Relaxed structures from a DFT study of a Si dangling bond (backed by three Si, a model of the Pb1 centre) near the interface of Si4O5N2 on Si(001)

They can include metastable forms and reference structures, such as a clean host or a free molecule. Learned potentials proposed many of the starting structures, and made any amorphous part.

A reaction's end (H7N22O54Si154, charge +1), relaxed in r2SCAN:
237
Lattice="11.5491 0 0 0 11.5491 0 -0.5436 -0.5228 28.8671" pbc="T T T"
O 10.943 7.3 0.153
O 3.294 11.296 0.341
O 0.406 11.357 0.301
Si 10.303 11.434 0.49
Si 2.201 3.576 0.64
Si 9.3 3.85 0.552
O 5.177 6.015 0.594
Si 4.661 7.54 0.639
Si 4.951 11.261 0.612
Si 5.195 3.277 0.812
Si 2.354 7.36 0.892
Si 9.49 7.453 0.986
Si 1.843 11.462 1.112
H 1.607 8.716 1.27
Si 9.56 1.799 1.8
O 5.618 8.079 1.826
Si 9.549 9.588 1.94
Si 5.489 5.213 2.042
Si 5.487 1.457 2.126
Si 1.781 5.474 2.097
Si 9.376 5.522 2.211
Si 1.838 1.896 2.252
Si 5.574 9.677 2.264
Si 1.776 9.673 2.567
Si 7.586 1.72 3.259
Si 11.339 1.869 3.412
Si 7.399 5.6 3.42
Si 7.633 9.653 3.401
Si 3.673 5.527 3.523
Si 11.368 5.559 3.453
Si 3.707 1.711 3.629
Si 11.262 9.458 3.567
Si 3.753 9.507 3.741
Si 7.5 3.644 4.737
Si 7.499 7.604 4.708
Si 7.583 -0.061 4.821
Si 11.35 -0.077 4.809
Si 11.349 7.488 4.842
Si 3.707 3.659 4.936
Si 11.373 3.698 4.878
Si 3.698 7.47 4.895
Si 3.629 11.423 5.038
Si 9.462 -0.101 6.214
Si 1.747 3.675 6.246
Si 5.653 3.662 6.227
Si 9.408 3.696 6.177
Si 1.733 7.527 6.204
Si 5.647 7.547 6.195
Si 9.395 7.527 6.155
Si 5.652 11.412 6.216
Si 1.666 11.425 6.261
Si 1.706 9.469 7.547
Si 9.44 9.477 7.522
Si 1.725 1.774 7.621
Si 5.621 1.754 7.596
Si 9.45 1.795 7.589
Si 1.743 5.618 7.59
Si 5.649 5.617 7.562
Si 9.414 5.623 7.555
Si 5.614 9.475 7.558
Si 3.679 1.748 8.929
Si 3.698 5.629 8.925
Si 11.351 5.626 8.936
Si 3.647 9.492 8.879
Si 7.533 9.486 8.919
Si 11.353 9.481 8.914
Si 7.528 1.75 8.953
Si 11.365 1.773 8.968
Si 7.53 5.625 8.962
Si -0.176 -0.166 10.321
Si 3.658 -0.171 10.292
Si 7.521 -0.165 10.331
Si -0.176 3.691 10.303
Si 3.683 3.673 10.268
Si 7.515 3.675 10.284
Si -0.176 7.582 10.281
Si 3.659 7.593 10.261
Si 7.528 7.58 10.289
Si 9.433 3.639 11.622
Si 1.77 3.656 11.643
Si 5.594 3.683 11.639
Si 9.46 7.604 11.636
Si 5.58 7.659 11.618
Si 1.762 -0.173 11.695
Si 5.562 -0.163 11.671
Si 9.454 -0.159 11.691
Si 1.746 7.558 11.662
Si 9.477 5.61 12.846
Si 5.533 5.694 12.854
Si 5.56 1.756 13.025
Si 1.753 5.585 12.969
Si 1.744 1.753 13.066
Si 9.441 1.758 13.063
Si 1.802 9.46 13.086
Si 5.612 9.522 13.12
Si 9.446 9.492 13.083
Si 7.512 5.774 14.048
Si -0.217 5.435 14.253
Si 3.69 5.672 14.316
Si -0.186 1.707 14.447
Si 7.477 1.723 14.388
Si 3.671 1.811 14.445
Si -0.154 9.418 14.404
Si 3.71 9.459 14.535
Si 7.553 9.625 14.522
Si 7.323 3.857 15.29
Si -0.129 7.361 15.529
Si 7.524 7.548 15.595
Si -0.185 -0.239 15.815
Si 3.734 -0.101 15.825
Si -0.268 3.611 15.841
Si 3.608 3.807 15.753
Si 3.729 7.473 15.879
Si 7.619 -0.015 16.064
Si 9.063 3.857 16.753
Si 5.619 4.444 16.806
Si 9.482 7.084 16.776
Si 1.679 6.878 16.933
Si 1.745 0.175 17.031
H 1.727 1.674 17.038
Si 5.774 6.798 16.952
Si 1.698 4.372 17.07
Si 5.579 -0.043 17.321
N 9.281 5.428 17.411
Si 9.679 -0.041 17.481
O 8.3 2.758 17.784
O 1.362 7.846 18.23
O 5.36 10.108 18.217
N 5.65 1.342 18.438
O 6.039 3.953 18.352
N 9.769 7.632 18.415
O 10.242 1.117 18.532
O 6.272 6.976 18.51
O 9.468 10.233 18.465
Si 6.9 2.599 18.615
O 1.978 3.709 18.554
Si 9.695 6.004 18.946
Si 1.842 -0.055 19.366
Si 9.381 8.934 19.424
O 11.127 5.436 19.455
N 3.557 -0.106 19.623
O 3.409 8.664 19.567
Si 4.423 9.935 19.559
Si 1.801 8.373 19.689
Si 4.538 1.317 19.8
Si 7.128 7.059 19.887
Si 10.865 1.323 20.037
N 1.043 1.485 19.956
Si 1.919 3.037 20.033
N 7.793 8.661 20.016
O 7.402 2.321 20.119
N 8.476 5.92 20.121
N 1.179 9.989 20.055
N 3.482 2.525 20.575
O 1.349 7.099 20.679
O 7.554 -0.302 20.806
Si 0.44 5.698 20.811
O 10.364 9.023 20.767
O 5.407 9.7 20.822
O 10.598 -0.005 20.914
O 10.142 2.505 20.89
H 6.14 6.83 20.941
O 1.32 4.292 20.977
Si 7.012 9.744 21.069
Si 7.046 1.183 21.242
Si -0.11 10.193 21.178
N 5.365 1.157 21.355
Si 9.006 5.641 21.724
N 10.74 5.868 22.021
H 2.894 0.533 22.099
Si 3.877 1.619 22.077
O 8.616 4.155 22.228
Si 9.249 2.673 22.257
O 8 1.646 22.462
O 8.102 6.691 22.567
O 7.32 9.275 22.606
O 0.538 10.372 22.668
Si 7.233 7.82 23.312
O 5.646 7.428 23.365
O 10.181 2.459 23.554
O 3.944 2.061 23.651
H 1.254 4.725 23.703
Si 10.956 6.16 23.704
O 10.803 7.743 24.072
Si 1.011 10.897 24.151
H 7.074 4.388 24.337
N 0.86 5.453 24.285
O 3.232 8.105 24.326
O 2.52 -0.066 24.374
O 9.652 5.534 24.464
O 0.059 0.56 24.621
Si 4.71 7.523 24.678
Si 3.583 1.047 24.909
Si 10.493 1.677 24.926
N 7.836 7.756 24.92
N 0.88 9.493 25.12
N 7.111 4.96 25.17
Si 8.387 6.095 25.308
Si 10.909 8.762 25.334
O 4.92 0.282 25.416
O 4.6 6.045 25.381
O 9.789 9.921 25.426
Si 2.195 8.508 25.526
O 9.214 0.936 25.596
N 5.381 8.636 25.812
Si 1.347 5.547 25.932
O 11.018 2.785 25.97
Si 7.064 8.843 26.028
N 7.277 10.565 26.024
O 3.036 1.951 26.14
Si 5.737 5.16 26.163
O 1.805 7.076 26.187
Si 8.907 11.029 26.229
O 2.476 4.477 26.39
Si 5.938 -0.066 26.642
O 10.891 7.931 26.722
O 2.95 9.37 26.659
N 5.098 3.686 26.791
N 8.873 6.169 26.938
Si 3.406 3.296 26.998
N 0.004 5.263 26.986
Si 4.454 9.119 27.153
O 6.499 1.309 27.299
Si -0.4 3.626 27.33
O 6.296 6.045 27.423
Si 10.464 6.522 27.407
O 7.45 8.395 27.552
O 9.24 11.022 27.826
Si 6.08 2.762 27.916
Si 7.634 6.81 27.938
N 5.09 10.557 27.872
O 0.709 2.852 28.21
O 4.387 7.909 28.217
O 9.878 3.606 28.297
H 1.324 7.023 28.387
O 7.421 3.463 28.484
N 3.189 3.004 28.723

A reaction's end (H7N22O54Si154, charge +1), relaxed in r2SCAN:
237
Lattice="11.5491 0 0 0 11.5491 0 -0.5436 -0.5228 28.8671" pbc="T T T"
O 10.941 7.295 0.159
O 0.404 11.338 0.309
O 3.299 11.302 0.332
Si 10.304 11.418 0.493
Si 2.203 3.459 0.615
Si 9.303 3.839 0.559
O 5.047 6.016 0.577
Si 4.601 7.56 0.61
Si 4.952 11.252 0.611
Si 5.2 3.27 0.812
Si 2.314 7.937 0.878
Si 9.488 7.453 0.99
H 1.6 6.524 1.086
Si 1.846 11.362 1.126
Si 9.559 1.788 1.802
O 5.546 8.063 1.829
Si 9.544 9.583 1.948
Si 5.448 5.233 2.013
Si 5.491 1.452 2.13
Si 1.749 5.289 2.145
Si 9.355 5.519 2.208
Si 1.836 1.813 2.264
Si 5.542 9.662 2.276
Si 1.798 9.496 2.479
Si 7.585 1.72 3.261
Si 11.333 1.855 3.416
Si 7.369 5.612 3.402
Si 7.616 9.651 3.389
Si 11.332 5.549 3.472
Si 3.665 5.594 3.511
Si 11.288 9.461 3.539
Si 3.712 1.728 3.635
Si 3.719 9.582 3.761
Si 7.482 3.655 4.724
Si 7.487 7.61 4.702
Si 7.578 -0.065 4.818
Si 11.344 7.505 4.835
Si 11.35 11.454 4.803
Si 3.681 3.693 4.916
Si 11.358 3.68 4.888
Si 3.687 7.535 4.897
Si 3.646 -0.086 5.071
Si 9.388 7.53 6.147
Si 9.462 -0.103 6.205
Si 1.735 3.686 6.248
Si 5.634 3.685 6.214
Si 9.386 3.701 6.175
Si 1.723 7.538 6.204
Si 5.639 7.558 6.194
Si 5.662 11.434 6.234
Si 1.663 -0.111 6.261
Si 1.701 9.482 7.547
Si 9.434 9.48 7.518
Si 1.717 1.783 7.622
Si 5.617 1.778 7.598
Si 9.438 1.795 7.583
Si 1.736 5.63 7.59
Si 5.641 5.63 7.561
Si 9.407 5.63 7.552
Si 5.61 9.486 7.559
Si 3.674 1.758 8.929
Si 3.691 5.636 8.924
Si 11.344 5.634 8.935
Si 3.643 9.499 8.879
Si 7.529 9.492 8.919
Si 11.347 9.488 8.912
Si 7.523 1.767 8.955
Si 11.354 1.784 8.965
Si 7.524 5.633 8.961
Si -0.183 -0.157 10.318
Si 3.654 -0.164 10.29
Si 7.514 -0.155 10.326
Si -0.182 3.699 10.303
Si 3.679 3.681 10.269
Si 7.514 3.687 10.288
Si -0.181 7.59 10.28
Si 3.654 7.6 10.261
Si 7.524 7.586 10.29
Si 9.431 3.648 11.626
Si 1.765 3.662 11.643
Si 5.59 3.689 11.639
Si 9.456 7.61 11.636
Si 5.576 7.664 11.617
Si 1.757 -0.167 11.691
Si 5.558 -0.157 11.67
Si 9.448 -0.151 11.688
Si 1.742 7.562 11.66
Si 9.475 5.618 12.85
Si 5.53 5.7 12.856
Si 5.558 1.761 13.024
Si 1.75 5.591 12.969
Si 1.742 1.758 13.065
Si 9.438 1.764 13.062
Si 1.799 9.466 13.084
Si 5.609 9.526 13.118
Si 9.443 9.498 13.08
Si 7.51 5.779 14.049
Si -0.219 5.44 14.255
Si 3.688 5.677 14.317
Si -0.188 1.71 14.446
Si 7.475 1.727 14.388
Si 3.669 1.814 14.444
Si -0.157 9.422 14.401
Si 3.707 9.461 14.534
Si 7.551 9.627 14.521
Si 7.323 3.861 15.291
Si -0.129 7.366 15.531
Si 7.523 7.552 15.598
Si -0.186 -0.238 15.813
Si 3.733 -0.099 15.824
Si -0.267 3.614 15.84
Si 3.607 3.81 15.753
Si 3.728 7.476 15.881
Si 7.619 -0.014 16.062
Si 9.064 3.858 16.751
Si 5.619 4.445 16.808
Si 9.483 7.085 16.779
Si 1.678 6.882 16.934
Si 1.745 0.173 17.031
H 1.725 1.672 17.042
Si 5.774 6.799 16.955
Si 1.698 4.374 17.07
Si 5.58 -0.045 17.317
N 9.285 5.428 17.412
Si 9.679 -0.043 17.48
O 8.303 2.758 17.782
O 1.361 7.846 18.235
O 5.363 10.106 18.215
N 5.653 1.341 18.434
O 6.041 3.952 18.353
N 9.772 7.632 18.418
O 10.244 1.115 18.53
O 6.277 6.971 18.513
O 9.467 10.232 18.466
Si 6.902 2.597 18.612
O 1.979 3.709 18.553
Si 9.701 6.003 18.947
Si 1.844 -0.058 19.367
Si 9.383 8.933 19.426
O 11.133 5.436 19.457
N 3.56 -0.108 19.62
O 3.412 8.662 19.564
Si 4.426 9.933 19.557
Si 1.803 8.372 19.692
Si 4.541 1.315 19.795
Si 7.134 7.053 19.889
Si 10.868 1.321 20.034
N 1.046 1.484 19.955
Si 1.923 3.034 20.031
N 7.797 8.656 20.019
O 7.406 2.314 20.116
N 8.484 5.915 20.124
N 1.184 9.988 20.063
N 3.486 2.522 20.571
O 1.355 7.097 20.683
O 7.558 -0.309 20.81
Si 0.447 5.695 20.814
O 10.366 9.024 20.77
O 5.409 9.696 20.82
O 10.601 -0.005 20.913
O 10.144 2.504 20.884
H 6.146 6.822 20.944
O 1.327 4.29 20.977
Si 7.013 9.738 21.071
Si 7.049 1.177 21.239
Si -0.109 10.194 21.183
N 5.368 1.153 21.35
Si 9.015 5.634 21.727
N 10.75 5.86 22.027
H 2.896 0.528 22.092
Si 3.88 1.613 22.071
O 8.626 4.149 22.234
Si 9.255 2.665 22.255
O 8.003 1.643 22.46
O 8.111 6.683 22.569
O 7.317 9.266 22.608
O 0.53 10.376 22.678
Si 7.238 7.81 23.313
O 5.652 7.409 23.366
O 10.194 2.436 23.545
O 3.95 2.052 23.645
H 1.273 4.739 23.727
Si 10.964 6.158 23.71
O 10.803 7.745 24.062
Si 1.016 10.891 24.16
H 7.071 4.39 24.339
N 0.866 5.461 24.308
O 3.234 8.087 24.333
O 2.531 -0.082 24.369
O 9.663 5.53 24.472
O 0.078 0.561 24.648
Si 4.717 7.514 24.679
Si 3.591 1.035 24.901
Si 10.499 1.674 24.928
N 7.844 7.748 24.92
N 0.886 9.482 25.124
N 7.116 4.954 25.177
Si 8.393 6.087 25.312
Si 10.912 8.755 25.329
O 4.931 0.278 25.412
O 4.609 6.041 25.394
O 9.797 9.917 25.426
Si 2.202 8.498 25.534
O 9.222 0.931 25.598
N 5.39 8.64 25.798
O 10.995 2.808 25.962
Si 1.359 5.547 25.956
Si 7.072 8.838 26.024
N 7.287 10.56 26.024
O 3.038 1.94 26.128
Si 5.742 5.151 26.173
O 1.825 7.073 26.222
Si 8.915 11.024 26.232
O 2.482 4.463 26.392
Si 5.947 -0.07 26.641
O 10.888 7.911 26.709
O 2.961 9.373 26.657
N 5.102 3.675 26.793
N 8.877 6.155 26.944
Si 3.411 3.278 26.992
N 0.028 5.258 27.026
Si 4.469 9.123 27.142
O 6.507 1.304 27.298
Si -0.395 3.618 27.337
O 6.3 6.02 27.445
Si 10.466 6.511 27.415
O 7.451 8.382 27.547
O 9.244 11.017 27.828
Si 6.089 2.755 27.916
Si 7.635 6.8 27.942
N 5.099 10.556 27.87
O 0.708 2.794 28.184
O 4.424 7.901 28.192
O 9.902 3.61 28.328
H 1.197 7.684 28.418
O 7.436 3.452 28.474
N 3.192 2.955 28.713

A reaction's end (H7N22O54Si154, charge +1), relaxed in HSE06:
237
Lattice="11.5491 0 0 0 11.5491 0 -0.5436 -0.5228 28.8671" pbc="T T T"
O 10.945 7.291 0.151
O 0.401 11.356 0.329
O 3.29 11.291 0.363
Si 10.301 11.433 0.513
Si 9.302 3.837 0.556
O 5.168 6.023 0.617
Si 4.945 11.259 0.62
Si 2.2 3.585 0.651
Si 4.663 7.548 0.664
Si 5.179 3.286 0.817
Si 2.358 7.364 0.93
Si 9.496 7.449 0.982
Si 1.841 11.461 1.13
H 1.599 8.722 1.271
Si 9.565 1.797 1.819
O 5.626 8.085 1.841
Si 9.553 9.581 1.952
Si 5.482 1.462 2.128
Si 5.482 5.215 2.055
Si 1.786 5.471 2.125
Si 9.379 5.519 2.211
Si 1.843 1.899 2.262
Si 5.577 9.681 2.277
Si 1.777 9.665 2.578
Si 7.584 1.72 3.264
Si 11.345 1.869 3.424
Si 7.402 5.596 3.425
Si 7.638 9.652 3.41
Si 3.675 5.525 3.543
Si 11.365 5.555 3.464
Si 3.709 1.709 3.639
Si 11.262 9.453 3.58
Si 3.758 9.502 3.75
Si 7.501 3.641 4.743
Si 7.501 7.602 4.712
Si 7.585 -0.061 4.826
Si 11.352 -0.079 4.814
Si 3.711 3.655 4.948
Si 11.374 3.696 4.889
Si 3.7 7.469 4.908
Si 11.349 7.484 4.852
Si 3.63 11.42 5.044
Si 9.464 -0.101 6.218
Si 5.658 3.66 6.235
Si 9.407 3.694 6.183
Si 1.734 7.525 6.211
Si 5.651 7.545 6.202
Si 9.395 7.526 6.161
Si 5.654 11.411 6.219
Si 1.749 3.674 6.253
Si 1.666 11.423 6.266
Si 9.441 9.477 7.524
Si 1.726 1.772 7.624
Si 5.624 1.75 7.6
Si 9.451 1.793 7.593
Si 1.746 5.617 7.596
Si 5.652 5.616 7.567
Si 9.415 5.622 7.559
Si 1.707 9.469 7.551
Si 5.617 9.475 7.561
Si 3.681 1.747 8.93
Si 3.7 5.629 8.927
Si 11.352 5.626 8.938
Si 3.649 9.493 8.88
Si 7.536 9.487 8.921
Si 11.354 9.482 8.915
Si 7.531 1.748 8.956
Si 11.366 1.772 8.97
Si 7.532 5.625 8.965
Si -0.175 -0.166 10.322
Si 3.659 -0.172 10.292
Si 7.523 -0.166 10.333
Si -0.173 3.69 10.302
Si 3.685 3.672 10.266
Si 7.518 3.674 10.283
Si -0.174 7.583 10.28
Si 3.66 7.594 10.261
Si 7.53 7.58 10.289
Si 9.436 3.639 11.619
Si 1.772 3.657 11.64
Si 5.596 3.68 11.634
Si 9.463 7.607 11.634
Si 5.581 7.662 11.614
Si 1.764 -0.173 11.694
Si 5.564 -0.164 11.67
Si 9.456 -0.158 11.691
Si 1.747 7.559 11.659
Si 9.481 5.611 12.839
Si 5.535 5.693 12.843
Si 5.562 1.756 13.02
Si 1.756 5.587 12.963
Si 1.747 1.756 13.062
Si 9.443 1.76 13.059
Si 1.803 9.46 13.084
Si 5.614 9.521 13.117
Si 9.448 9.493 13.081
Si 7.513 5.775 14.032
Si -0.214 5.439 14.246
Si 3.695 5.671 14.305
Si -0.184 1.712 14.44
Si 7.48 1.723 14.381
Si 3.673 1.812 14.437
Si -0.153 9.42 14.402
Si 3.712 9.457 14.53
Si 7.554 9.627 14.519
Si 7.328 3.862 15.278
Si -0.126 7.362 15.527
Si 7.527 7.543 15.58
Si 3.611 3.809 15.74
Si -0.185 -0.232 15.806
Si 3.732 -0.1 15.815
Si -0.267 3.618 15.831
Si 3.738 7.466 15.866
Si 7.617 -0.011 16.058
Si 9.062 3.861 16.744
Si 5.622 4.446 16.789
Si 9.481 7.077 16.767
Si 5.783 6.796 16.943
Si 1.69 6.874 16.919
Si 1.745 0.193 17.017
H 1.727 1.692 17.004
Si 1.702 4.372 17.056
Si 5.571 -0.035 17.314
N 9.285 5.427 17.411
Si 9.678 -0.035 17.473
O 8.292 2.755 17.761
O 1.391 7.836 18.221
O 5.354 10.121 18.21
O 6.036 3.949 18.331
N 5.641 1.349 18.425
N 9.754 7.637 18.401
O 9.466 10.234 18.445
O 10.238 1.115 18.532
O 1.975 3.714 18.541
O 6.287 6.979 18.497
Si 6.895 2.598 18.597
Si 9.691 6.014 18.944
Si 1.843 -0.045 19.353
Si 9.381 8.942 19.41
O 11.121 5.456 19.458
N 3.556 -0.095 19.612
O 3.417 8.675 19.567
Si 4.423 9.949 19.554
Si 1.812 8.376 19.677
Si 4.534 1.328 19.788
N 1.042 1.493 19.941
Si 7.135 7.073 19.878
Si 10.868 1.319 20.032
Si 1.917 3.046 20.021
N 7.797 8.675 20.011
N 1.188 9.993 20.036
O 7.402 2.316 20.097
N 8.479 5.937 20.123
N 3.476 2.53 20.566
O 1.353 7.109 20.671
O 10.376 9.029 20.741
O 7.552 -0.297 20.823
Si 0.441 5.713 20.806
O 5.409 9.715 20.811
O 10.615 -0.009 20.905
O 10.145 2.487 20.901
H 6.139 6.847 20.929
O 1.318 4.305 20.961
Si 7.01 9.749 21.068
Si 7.04 1.192 21.23
Si -0.096 10.191 21.163
N 5.361 1.172 21.337
Si 9.011 5.652 21.724
N 10.745 5.887 22.021
H 2.897 0.53 22.087
Si 3.874 1.621 22.064
O 8.637 4.161 22.216
Si 9.247 2.672 22.259
O 7.982 1.668 22.453
O 8.091 6.687 22.568
O 7.307 9.267 22.6
O 0.55 10.362 22.655
Si 7.221 7.816 23.31
O 5.636 7.428 23.369
O 3.949 2.052 23.64
O 10.155 2.445 23.569
H 1.27 4.759 23.691
Si 10.952 6.169 23.706
O 10.794 7.747 24.085
Si 1.009 10.89 24.14
H 7.076 4.384 24.349
N 0.85 5.456 24.289
O 3.232 8.092 24.338
O 2.509 -0.054 24.365
O 9.645 5.543 24.455
O 0.043 0.542 24.604
Si 4.711 7.518 24.688
Si 3.583 1.047 24.901
Si 10.488 1.661 24.932
N 7.821 7.757 24.919
N 0.882 9.488 25.115
N 7.115 4.961 25.177
Si 8.384 6.102 25.303
Si 10.912 8.76 25.347
O 4.908 0.27 25.417
O 4.612 6.043 25.391
Si 2.192 8.497 25.532
O 9.786 9.907 25.464
O 9.219 0.92 25.618
N 5.374 8.632 25.824
Si 1.34 5.541 25.934
O 11.028 2.76 25.979
Si 7.056 8.841 26.034
N 7.271 10.562 26.041
O 3.049 1.959 26.131
Si 5.745 5.159 26.174
O 1.803 7.067 26.195
Si 8.903 11.019 26.256
O 2.471 4.473 26.385
Si 5.923 -0.072 26.647
O 10.91 7.922 26.729
O 2.944 9.356 26.666
N 5.099 3.691 26.802
N 8.878 6.18 26.93
Si 3.406 3.299 26.997
N -0.004 5.25 26.983
Si 4.446 9.114 27.165
O 6.47 1.305 27.304
Si -0.409 3.615 27.331
O 6.307 6.036 27.435
Si 10.467 6.516 27.406
O 7.447 8.391 27.553
Si 6.067 2.757 27.926
Si 7.642 6.81 27.934
N 5.077 10.552 27.88
O 9.23 11.017 27.853
O 0.691 2.863 28.238
O 4.376 7.917 28.24
O 9.857 3.59 28.28
H 1.335 6.996 28.418
O 7.409 3.433 28.515
N 3.18 3.012 28.722
